Relaxed structures from a DFT study of these cases:
- an O vacancy with added 2 F near the interface of amorphous HfO2 on amorphous In3GaZn2O8
- an O vacancy near the interface of amorphous HfO2 on amorphous In3GaZn2O8

They can include metastable forms and reference structures, such as a clean host or a free molecule. Learned potentials proposed many of the starting structures, and made any amorphous part.

A periodic cell (F2Ga10Hf40In30O159Zn20), relaxed in r2SCAN:
261
Lattice="11 0 0 0 11 0 0 0 26.6804" pbc="T T T"
O 4.322 5.742 0.32
In 1.709 9.269 0.305
O 5.052 0.03 0.501
Ga 0.802 4.1 0.721
O 3.458 8.252 0.688
O 10.481 5.411 0.898
In 9.601 1.836 0.964
Zn 5.049 1.879 1.086
O 0.367 7.806 1.126
O 6.974 5.308 1.408
Zn 6.896 7.403 1.413
O 7.393 9.691 1.471
O 8.835 7.352 1.579
In 9.588 9.391 1.835
O 0.521 2.639 1.881
In 4.878 9.49 1.91
O 0.658 10.231 1.922
In 1.817 0.977 1.98
O 1.904 5.044 1.994
In 3.637 6.502 2.103
Zn 7.215 0.433 2.348
In 8.844 5.277 2.319
O 3.513 2.175 2.41
Zn 5.893 4.114 2.414
Ga 0.714 6.476 2.392
O 9.208 0.408 2.506
O 6.349 2.26 2.596
O 5.36 7.592 2.721
O 9.059 3.21 2.773
O 3.109 10.383 2.805
O 2.101 7.369 3.24
Zn 2.969 3.827 3.289
O 4.576 4.998 3.451
O 5.771 10.678 3.551
Zn 4.246 0.845 3.702
O 10.508 5.884 3.652
In 1.564 9.275 3.743
O 10.284 9.101 3.929
In 10.892 3.495 3.951
Zn 7.663 2.536 4.075
O 0.598 1.398 4.203
O 7.891 5.563 4.234
In 9.931 0.163 4.549
In 5.828 6.593 4.6
O 7.349 8.177 4.55
In 9.248 7.362 4.673
O 1.809 3.835 4.839
O 7.987 0.787 4.983
O 3.296 0.79 5.324
In 6.68 9.915 5.294
O 3.858 6.784 5.594
O 9.764 3.725 5.685
O 6.958 3.197 5.85
O 1.827 9.04 5.778
Ga 8.052 4.723 5.982
In 1.575 1.647 6.059
In 2.765 5.082 6.324
O 6.627 5.963 6.398
O 4.792 9.499 6.372
O 10.764 0.062 6.48
Ga 3.346 8.284 6.516
O 9.834 7.843 6.597
Ga 4.253 0.211 6.742
F 3.221 2.943 6.821
Zn 0.277 9.147 6.934
In 7.584 1.408 7.041
Zn 5.397 3.467 7.101
O 7.496 10.304 7.151
O 5.463 1.42 7.324
O 1.149 5.383 7.545
In 10.598 3.965 7.698
O 4.341 4.999 7.713
O 8.801 5.183 7.675
F 2.772 0.176 7.867
O 0.848 2.196 7.96
Ga 9.023 6.995 7.994
O 9.083 2.285 8.131
Zn 5.854 6.352 8.058
O 2.925 8.003 8.301
In 10.371 0.528 8.525
O 7.442 7.58 8.778
O 0.574 9.719 8.822
O 6.248 3.637 8.972
Zn 1.526 6.658 8.99
In 7.025 9.71 9.083
O 10.41 6.999 9.268
Zn 5.384 1.324 9.39
Zn 2.001 2.027 9.481
O 7.223 0.875 9.58
In 2.649 9.67 9.612
O 4.855 10.339 9.605
In 8.12 3.509 9.691
O 9.125 9.975 9.695
O 3.895 2.41 9.848
In 4.406 4.427 9.774
O 10.173 4.227 9.851
O 5.317 6.401 9.951
Ga 10.544 8.773 10.22
O 2.673 5.622 10.322
O 10.455 1.189 10.497
O 2.284 0.421 10.69
O 1.357 7.997 10.706
Ga 9.876 5.918 10.8
In 7.072 7.088 10.979
O 8.069 5.265 11.146
In 8.525 0.542 11.172
In 3.791 7.161 11.216
O 6.658 9.112 11.173
O 1.654 2.925 11.277
O 9.204 7.659 11.348
Ga 5.151 10.12 11.55
In 10.586 3.005 11.627
O 8.453 2.669 11.667
O 3.543 9.13 11.687
Zn 0.759 0.37 11.851
In 3.56 1.86 11.923
O 4.106 4.047 12.09
O 10.845 9.673 12.082
O 5.436 0.883 12.211
In 2.048 4.761 12.171
O 10.899 5.231 12.215
O 5.46 6.749 12.59
In 1.361 8.336 12.805
Zn 8.068 4.178 12.873
O 8.11 10.742 13.021
In 9.161 8.821 13.103
O 10.809 1.503 13.158
O 2.627 6.585 13.207
Ga 5.032 5.086 13.279
O 2.595 0.951 13.558
O 5.237 9.859 13.691
O 6.432 4.058 13.798
O 10.73 7.494 13.887
O 1.241 3.91 13.997
Zn 5.905 8.055 14.006
O 7.763 7.742 14.097
Hf 6.379 0.426 14.216
Zn 3.402 10.343 14.34
O 9.214 4.555 14.397
Hf 10.98 5.58 14.397
Zn 9.77 0.699 14.664
Hf 1.185 1.998 14.707
O 2.256 8.751 14.697
O 4.331 5.274 15.001
O 5.197 1.92 15.086
O 8.084 0.406 15.405
Hf 3.159 6.98 15.368
O 0.482 10.923 15.372
Zn 8.299 6.719 15.576
O 10.434 2.398 15.675
O 4.914 7.971 15.682
Hf 5.828 3.881 15.774
O 1.499 5.912 15.846
O 2.466 2.368 16.231
O 5.867 10.77 16.191
O 9.998 5.941 16.256
O 3.118 10.717 16.287
O 7.488 2.786 16.371
Hf 9.258 3.846 16.428
O 6.955 5.447 16.372
Hf 1.37 9.729 16.671
Hf 4.347 1.197 16.854
O 7.647 7.941 17.055
Hf 5.822 8.942 17.213
Hf 7.793 0.906 17.326
O 4.667 3.399 17.344
O 2.521 7.828 17.303
O 10.808 8.285 17.373
O 0.14 4.108 17.59
Hf 0.651 6.415 17.667
O 9.489 10.682 17.662
Hf 2.022 3.315 17.913
O 9.243 2.079 18.246
O 8.624 4.644 18.21
O 5.951 1.276 18.325
Hf 7.079 6.022 18.343
Hf 9.05 8.807 18.338
O 5.31 7.395 18.434
O 4.496 9.913 18.526
O 7.234 10.027 18.531
O 1.294 10.67 18.47
O 3.365 1.881 18.676
O 2.188 5.183 18.72
O 0.898 2.136 19.123
Hf 10.489 0.566 19.23
O 5.975 4.822 19.338
Hf 5.238 3.003 19.444
Hf 10.047 3.681 19.433
Hf 3.596 8.155 19.36
O 10.678 5.875 19.501
O 8.344 7.189 19.49
O 1.48 7.723 19.739
O 10.011 9.486 20.002
Hf 5.909 10.714 20.045
Hf 2.504 0.675 20.091
O 6.83 2.452 20.505
Hf 1.524 5.784 20.643
O 3.619 6.589 20.649
O 4.52 1.049 20.729
O 9.827 1.944 20.702
O 8.716 4.509 20.731
O 2.721 9.708 20.73
O 5.096 9.057 20.919
O 0.639 0.185 21.007
O 0.486 3.997 21.035
O 4.276 3.701 21.132
Hf 9.291 6.357 21.144
Hf 0.702 9.078 21.195
O 7.346 10.686 21.39
O 2.294 1.931 21.713
O 0.098 6.988 21.882
Hf 7.484 3.499 21.994
Hf 0.311 2.148 22.083
O 8.03 7.631 22.089
Hf 4.392 5.507 22.21
O 6.405 5.219 22.374
O 2.253 5.649 22.536
Hf 4.143 2.164 22.649
Hf 3.907 9.146 22.59
Hf 8.208 9.543 22.669
O 1.961 8.573 22.823
O 10.224 9.409 22.805
O 4.177 0.051 23.11
O 8.846 5.383 23.079
O 6.184 2.373 23.247
O 8.902 2.619 23.263
O 4.799 7.374 23.265
O 4.034 4.067 23.619
O 0.597 0.683 23.729
O 0.437 3.264 23.806
Hf 7.245 6.609 23.796
Hf 1.342 6.88 23.827
O 7.256 8.669 24.261
O 8.613 10.932 24.258
Hf 9.723 4.213 24.528
O 3.21 1.861 24.563
Hf 7.523 1.716 24.668
Hf 10.505 10.256 24.704
O 3.754 9.21 24.84
O 6.123 0.21 24.915
O 10.916 5.923 24.899
O 5.745 5.806 24.994
O 2.795 6.306 25.044
Hf 4.113 0.133 25.255
Hf 1.161 1.904 25.271
O 0.579 8.514 25.25
O 8.026 3.534 25.459
O 8.383 6.301 25.489
Hf 3.847 4.317 25.591
Hf 4.471 7.391 25.586
Hf 7.274 9.919 26.079
O 10.828 0.583 26.209
O 10.571 3.134 26.179
O 9.274 9.169 26.222
O 2.149 3.528 26.279
Zn 6.75 4.701 26.284
Hf 10.013 7.138 26.343
O 5.281 3.164 26.377
O 2.362 0.321 26.495
O 7.915 0.995 26.635
O 6.024 8.316 26.561

A periodic cell (F2Ga10Hf40In30O159Zn20), relaxed in r2SCAN:
261
Lattice="11 0 0 0 11 0 0 0 26.6804" pbc="T T T"
O 4.327 5.737 0.32
In 1.713 9.27 0.303
O 5.064 0.011 0.493
Ga 0.807 4.103 0.715
O 3.46 8.246 0.689
O 10.485 5.412 0.895
In 9.596 1.839 0.951
Zn 5.048 1.864 1.074
O 0.366 7.806 1.124
O 6.975 5.294 1.411
Zn 6.892 7.384 1.405
O 7.4 9.679 1.473
O 8.832 7.348 1.575
In 9.595 9.389 1.823
O 0.523 2.645 1.875
In 4.878 9.479 1.912
O 0.664 10.226 1.923
In 1.81 0.977 2.006
O 1.909 5.045 1.99
In 3.644 6.497 2.103
Zn 7.219 0.413 2.349
In 8.851 5.28 2.317
O 3.517 2.172 2.403
Zn 5.895 4.095 2.416
Ga 0.718 6.475 2.39
O 9.216 0.411 2.494
O 6.347 2.238 2.58
O 9.059 3.208 2.746
O 5.374 7.584 2.731
O 3.116 10.381 2.805
O 2.105 7.368 3.237
Zn 2.973 3.82 3.287
O 4.577 4.988 3.446
O 5.774 10.659 3.552
Zn 4.257 0.841 3.697
O 10.516 5.881 3.654
In 1.569 9.273 3.737
In 10.902 3.48 3.924
O 10.271 9.093 3.914
Zn 7.691 2.489 4.034
O 0.632 1.37 4.172
O 7.914 5.588 4.233
In 9.95 0.157 4.537
In 5.798 6.565 4.622
In 9.258 7.363 4.689
O 7.316 8.117 4.711
O 1.805 3.835 4.831
O 7.993 0.733 4.96
O 3.31 0.831 5.321
In 6.666 9.91 5.314
O 3.836 6.809 5.593
O 9.768 3.631 5.653
O 6.981 3.144 5.779
O 1.838 9.076 5.771
Ga 8.071 4.681 5.918
In 1.571 1.672 6.053
In 2.738 5.094 6.329
O 6.479 5.697 6.372
O 4.782 9.547 6.396
O 10.776 0.1 6.473
Ga 3.351 8.313 6.522
O 9.846 7.931 6.594
Ga 4.263 0.275 6.746
F 3.187 2.958 6.836
Zn 0.305 9.191 6.938
In 7.579 1.429 6.995
Zn 5.453 3.598 7.057
O 7.464 10.343 7.181
O 5.464 1.494 7.347
O 8.864 5.271 7.516
O 1.112 5.397 7.536
In 10.566 3.969 7.692
O 4.267 5.028 7.745
F 2.784 0.205 7.878
O 0.836 2.211 7.966
Ga 9.054 7.04 7.972
O 9.063 2.297 8.111
Zn 5.931 6.259 8.09
O 2.884 8.038 8.296
In 10.359 0.557 8.519
O 7.439 7.566 8.743
O 0.549 9.75 8.835
O 6.293 3.869 8.914
Zn 1.514 6.665 8.98
In 7.014 9.713 9.092
O 10.406 7.005 9.275
Zn 5.358 1.296 9.38
Zn 2.018 2.055 9.465
O 7.224 1.003 9.638
In 2.632 9.686 9.617
O 4.878 10.348 9.614
O 9.093 9.991 9.695
In 8.058 3.375 9.75
O 10.088 4.217 9.836
In 4.388 4.454 9.775
O 3.92 2.431 9.86
O 5.293 6.442 9.96
Ga 10.527 8.781 10.223
O 2.649 5.642 10.327
O 10.43 1.202 10.497
O 2.284 0.445 10.682
O 1.351 8.026 10.711
Ga 9.827 5.902 10.788
In 7.048 7.082 10.986
In 8.526 0.523 11.204
O 8.032 5.256 11.176
In 3.766 7.18 11.222
O 6.663 9.12 11.176
O 1.643 2.94 11.261
O 9.181 7.658 11.337
In 10.575 3.016 11.628
Ga 5.153 10.126 11.571
O 8.451 2.654 11.738
O 3.537 9.155 11.685
Zn 0.752 0.379 11.834
In 3.556 1.876 11.929
O 4.088 4.061 12.095
O 10.816 9.685 12.074
O 5.429 0.891 12.229
In 2.029 4.774 12.168
O 10.873 5.23 12.203
O 5.434 6.762 12.601
In 1.34 8.351 12.807
Zn 8.051 4.199 12.894
O 8.102 10.725 13.046
In 9.141 8.806 13.101
O 10.81 1.501 13.154
O 2.603 6.596 13.209
Ga 5.013 5.097 13.287
O 2.592 0.961 13.557
O 5.232 9.861 13.694
O 6.41 4.067 13.811
O 10.715 7.499 13.882
O 1.225 3.916 13.991
Zn 5.894 8.056 14.02
O 7.748 7.725 14.098
Hf 6.367 0.434 14.227
Zn 3.393 10.35 14.338
O 9.202 4.566 14.411
Hf 10.968 5.585 14.397
Zn 9.761 0.701 14.658
Hf 1.175 2.002 14.706
O 2.241 8.762 14.695
O 4.312 5.283 15.008
O 5.188 1.928 15.098
O 8.074 0.434 15.411
Hf 3.144 6.989 15.368
O 0.472 10.93 15.373
Zn 8.289 6.718 15.585
O 10.425 2.404 15.67
O 4.898 7.979 15.69
Hf 5.813 3.892 15.786
O 1.486 5.918 15.844
O 2.455 2.369 16.232
O 5.856 10.771 16.191
O 9.992 5.949 16.261
O 3.109 10.719 16.286
O 7.475 2.803 16.386
Hf 9.253 3.85 16.434
O 6.935 5.46 16.381
Hf 1.359 9.735 16.672
Hf 4.335 1.199 16.858
O 7.64 7.95 17.058
Hf 5.815 8.947 17.217
Hf 7.786 0.919 17.333
O 2.509 7.834 17.301
O 4.641 3.41 17.352
O 10.799 8.292 17.375
O 0.138 4.113 17.59
Hf 0.645 6.422 17.669
O 9.481 10.69 17.665
Hf 2.023 3.321 17.914
O 9.241 2.089 18.245
O 8.62 4.654 18.212
O 5.941 1.282 18.324
Hf 9.042 8.815 18.341
Hf 7.073 6.028 18.351
O 5.304 7.401 18.439
O 4.487 9.92 18.527
O 7.227 10.035 18.534
O 1.288 10.676 18.471
O 3.357 1.88 18.678
O 2.183 5.19 18.721
O 0.894 2.143 19.124
Hf 10.485 0.573 19.231
O 5.97 4.824 19.343
Hf 5.23 3.006 19.446
Hf 10.047 3.688 19.434
Hf 3.589 8.161 19.362
O 10.673 5.879 19.503
O 8.34 7.197 19.494
O 1.474 7.727 19.74
O 10.006 9.493 20.003
Hf 5.904 10.718 20.049
Hf 2.498 0.678 20.095
O 6.825 2.451 20.502
Hf 1.52 5.788 20.644
O 4.515 1.054 20.731
O 9.822 1.949 20.702
O 8.712 4.513 20.73
O 3.614 6.595 20.653
O 2.715 9.71 20.732
O 5.09 9.06 20.919
O 0.633 0.189 21.008
O 0.481 4.001 21.037
O 4.268 3.703 21.131
Hf 9.287 6.36 21.146
Hf 0.697 9.081 21.197
O 7.339 10.687 21.394
O 2.289 1.934 21.715
O 0.095 6.99 21.884
Hf 7.482 3.498 21.991
Hf 0.306 2.15 22.084
O 8.025 7.632 22.091
Hf 4.39 5.508 22.209
O 6.402 5.217 22.373
O 2.251 5.649 22.537
Hf 4.139 2.165 22.649
Hf 3.903 9.144 22.59
Hf 8.204 9.543 22.671
O 1.958 8.573 22.823
O 10.22 9.408 22.805
O 4.171 0.049 23.109
O 8.844 5.384 23.079
O 6.181 2.373 23.244
O 8.901 2.619 23.259
O 4.798 7.372 23.266
O 4.032 4.067 23.617
O 0.595 0.683 23.729
O 0.437 3.263 23.806
Hf 7.243 6.607 23.797
Hf 1.341 6.88 23.828
O 7.253 8.668 24.263
O 8.613 10.932 24.254
Hf 9.723 4.211 24.526
O 3.21 1.861 24.563
Hf 7.52 1.713 24.664
Hf 10.503 10.255 24.703
O 3.753 9.206 24.84
O 6.121 0.207 24.906
O 10.914 5.922 24.897
O 5.745 5.8 24.993
O 2.793 6.305 25.045
O 0.579 8.513 25.25
Hf 4.111 0.129 25.253
Hf 1.163 1.901 25.273
O 8.029 3.528 25.46
O 8.38 6.298 25.49
Hf 3.851 4.313 25.59
Hf 4.471 7.386 25.585
Hf 7.267 9.918 26.08
O 10.828 0.58 26.209
O 10.573 3.133 26.176
O 9.271 9.167 26.218
O 2.15 3.529 26.273
Zn 6.752 4.695 26.284
Hf 10.012 7.136 26.34
O 5.283 3.155 26.37
O 2.365 0.319 26.493
O 7.911 0.988 26.628
O 6.023 8.308 26.563

A periodic cell (F2Ga10Hf40In30O159Zn20), relaxed in r2SCAN:
261
Lattice="11 0 0 0 11 0 0 0 26.6804" pbc="T T T"
O 4.366 5.787 0.309
In 1.728 9.283 0.303
O 5.074 0.056 0.503
Ga 0.825 4.107 0.72
O 3.493 8.294 0.68
O 10.496 5.415 0.883
In 9.646 1.847 0.969
Zn 5.069 1.887 1.147
O 0.4 7.812 1.12
O 7.024 5.353 1.382
Zn 6.924 7.442 1.423
O 7.427 9.723 1.467
O 8.867 7.38 1.557
In 9.619 9.405 1.834
O 0.584 2.631 1.88
O 1.949 5.09 1.918
In 4.886 9.54 1.927
O 0.691 10.246 1.921
In 1.88 0.981 1.985
In 3.668 6.54 2.09
In 8.881 5.295 2.317
Zn 7.255 0.464 2.356
Zn 5.937 4.148 2.369
Ga 0.751 6.482 2.392
O 9.256 0.423 2.494
O 3.579 2.143 2.518
O 6.471 2.319 2.513
O 5.379 7.64 2.713
O 9.147 3.235 2.774
O 3.119 10.393 2.86
Zn 3.022 3.862 3.233
O 2.132 7.386 3.23
O 4.63 5.032 3.398
O 5.78 10.744 3.526
O 10.515 5.937 3.638
In 1.563 9.273 3.751
Zn 4.188 0.795 3.899
O 10.304 9.124 3.932
Zn 7.706 2.602 4.037
In 10.942 3.486 3.993
O 7.895 5.57 4.22
O 0.666 1.406 4.285
In 9.958 0.185 4.54
O 7.381 8.201 4.477
In 5.843 6.616 4.58
O 1.813 4.058 4.68
In 9.26 7.378 4.66
O 8.018 0.833 4.914
In 6.667 9.919 5.239
O 3.393 0.565 5.566
O 3.86 6.725 5.566
O 9.746 3.739 5.691
O 6.94 3.249 5.794
O 1.799 8.978 5.783
Ga 8.045 4.751 5.977
In 1.607 1.364 6.188
In 2.71 5.07 6.281
O 4.851 9.343 6.288
O 6.666 6.044 6.391
Ga 3.35 8.23 6.468
O 10.752 10.997 6.492
O 9.818 7.79 6.608
F 3.077 2.936 6.704
In 7.574 1.449 6.932
Zn 0.262 9.08 6.949
Zn 5.335 3.42 7.021
O 7.528 10.339 7.071
Ga 4.353 10.978 7.09
O 5.482 1.456 7.228
O 1.11 5.35 7.539
In 10.576 3.921 7.695
O 4.324 4.94 7.657
O 8.757 5.137 7.719
F 2.544 0.181 7.884
O 0.769 2.149 7.983
Zn 5.782 6.362 8.003
Ga 8.983 6.96 7.997
O 9.021 2.247 8.142
O 2.882 7.961 8.262
In 10.29 0.48 8.528
O 7.411 7.582 8.76
O 0.522 9.67 8.84
O 4.747 10.381 8.911
O 6.194 3.549 8.989
Zn 1.486 6.636 8.957
In 6.942 9.723 8.963
Zn 5.404 1.436 9.307
O 10.38 6.982 9.29
Zn 1.936 1.989 9.482
O 7.134 0.796 9.626
In 2.631 9.664 9.55
In 8.088 3.519 9.672
In 4.363 4.404 9.728
O 9.063 9.947 9.678
O 3.837 2.383 9.818
O 10.146 4.199 9.864
O 5.271 6.376 9.902
Ga 10.488 8.757 10.213
O 2.634 5.586 10.284
O 10.403 1.143 10.509
O 2.259 0.388 10.696
O 1.392 7.982 10.723
Ga 9.834 5.895 10.803
In 7.024 7.09 10.914
O 6.517 9.122 11.004
O 8.024 5.256 11.132
In 3.731 7.161 11.149
In 8.462 0.505 11.166
O 1.613 2.892 11.285
O 9.135 7.646 11.351
O 3.628 9.174 11.511
In 10.544 2.964 11.625
O 8.414 2.647 11.663
Zn 0.718 0.332 11.832
Ga 5.207 10.064 11.815
In 3.532 1.831 11.887
O 4.08 4.025 12.064
In 2.021 4.744 12.138
O 10.798 9.634 12.066
O 5.41 0.863 12.235
O 10.873 5.226 12.214
O 5.423 6.758 12.55
In 1.307 8.298 12.805
Zn 8.044 4.164 12.862
O 7.997 10.659 12.992
In 9.126 8.794 13.111
O 10.804 1.465 13.172
Ga 5.002 5.081 13.24
O 2.613 6.574 13.173
O 2.615 0.955 13.565
O 5.231 9.813 13.738
O 6.41 4.075 13.789
O 10.693 7.478 13.897
O 1.24 3.903 13.983
O 7.739 7.715 14.115
Zn 5.881 7.959 14.053
Hf 6.389 0.426 14.265
O 9.206 4.52 14.392
Hf 10.963 5.555 14.386
Zn 3.365 10.354 14.373
Zn 9.817 0.687 14.726
Hf 1.204 2.002 14.693
O 2.26 8.743 14.651
O 4.322 5.281 14.974
O 5.204 1.92 15.097
Hf 3.139 6.973 15.348
O 8.105 0.418 15.395
O 0.514 10.907 15.384
Zn 8.305 6.714 15.596
O 10.463 2.393 15.688
O 4.894 7.957 15.709
Hf 5.821 3.897 15.769
O 1.491 5.897 15.825
O 2.477 2.355 16.229
O 9.995 5.926 16.246
O 5.882 10.767 16.191
O 3.134 10.699 16.308
O 7.486 2.789 16.362
Hf 9.264 3.832 16.43
O 6.937 5.458 16.378
Hf 1.377 9.717 16.708
Hf 4.348 1.202 16.865
O 7.652 7.947 17.06
Hf 5.824 8.936 17.225
Hf 7.801 0.916 17.334
O 4.659 3.409 17.341
O 2.494 7.825 17.269
O 10.802 8.281 17.379
O 0.153 4.114 17.586
Hf 0.66 6.411 17.657
O 9.497 10.692 17.663
Hf 2.036 3.321 17.907
O 9.247 2.092 18.238
O 8.635 4.652 18.198
O 5.959 1.285 18.321
Hf 9.054 8.815 18.348
Hf 7.093 6.024 18.351
O 5.323 7.402 18.45
O 4.51 9.92 18.526
O 7.241 10.039 18.53
O 1.3 10.672 18.483
O 3.372 1.885 18.678
O 2.201 5.189 18.71
O 0.908 2.144 19.116
Hf 10.497 0.577 19.237
O 5.982 4.827 19.336
Hf 10.065 3.695 19.432
Hf 3.628 8.169 19.404
Hf 5.246 3.012 19.453
O 10.698 5.888 19.493
O 8.359 7.195 19.49
O 1.517 7.738 19.746
O 10.022 9.499 20.004
Hf 5.916 10.725 20.048
Hf 2.511 0.697 20.109
O 6.843 2.461 20.5
Hf 1.548 5.793 20.643
O 4.532 1.064 20.728
O 9.836 1.96 20.695
O 8.723 4.523 20.712
O 3.644 6.582 20.654
O 2.736 9.734 20.743
O 5.097 9.058 20.912
O 0.643 0.201 21.01
O 0.496 4.011 21.031
O 4.293 3.712 21.141
Hf 9.316 6.362 21.145
Hf 0.72 9.09 21.201
O 7.354 10.685 21.384
O 2.304 1.948 21.722
O 0.125 6.998 21.873
Hf 7.509 3.507 21.992
Hf 0.314 2.163 22.096
O 8.057 7.638 22.08
Hf 4.415 5.516 22.233
O 6.43 5.227 22.371
O 2.272 5.652 22.536
Hf 3.923 9.167 22.607
Hf 4.165 2.177 22.659
Hf 8.236 9.549 22.661
O 1.982 8.586 22.823
O 10.252 9.41 22.799
O 4.216 0.069 23.109
O 8.878 5.386 23.061
O 6.21 2.382 23.241
O 8.942 2.629 23.248
O 4.817 7.393 23.26
O 4.061 4.074 23.635
O 0.617 0.698 23.722
O 0.461 3.28 23.809
Hf 7.279 6.618 23.794
Hf 1.37 6.89 23.833
O 7.288 8.679 24.249
O 8.647 10.941 24.235
Hf 9.746 4.234 24.534
O 3.23 1.861 24.559
Hf 7.563 1.719 24.658
Hf 10.533 10.263 24.7
O 3.779 9.234 24.834
O 6.157 0.225 24.915
O 10.95 5.931 24.897
O 5.775 5.824 24.98
O 2.827 6.327 25.041
O 0.61 8.524 25.244
Hf 4.146 0.152 25.266
Hf 1.187 1.913 25.271
O 8.035 3.55 25.433
O 8.426 6.298 25.466
Hf 3.866 4.348 25.608
Hf 4.511 7.418 25.586
Hf 7.312 9.937 26.08
O 10.866 0.582 26.201
O 10.591 3.137 26.178
O 9.304 9.181 26.206
O 2.17 3.537 26.267
Zn 6.769 4.711 26.279
Hf 10.042 7.149 26.346
O 5.273 3.196 26.431
O 2.398 0.34 26.507
O 6.065 8.336 26.547
O 7.973 1.005 26.608
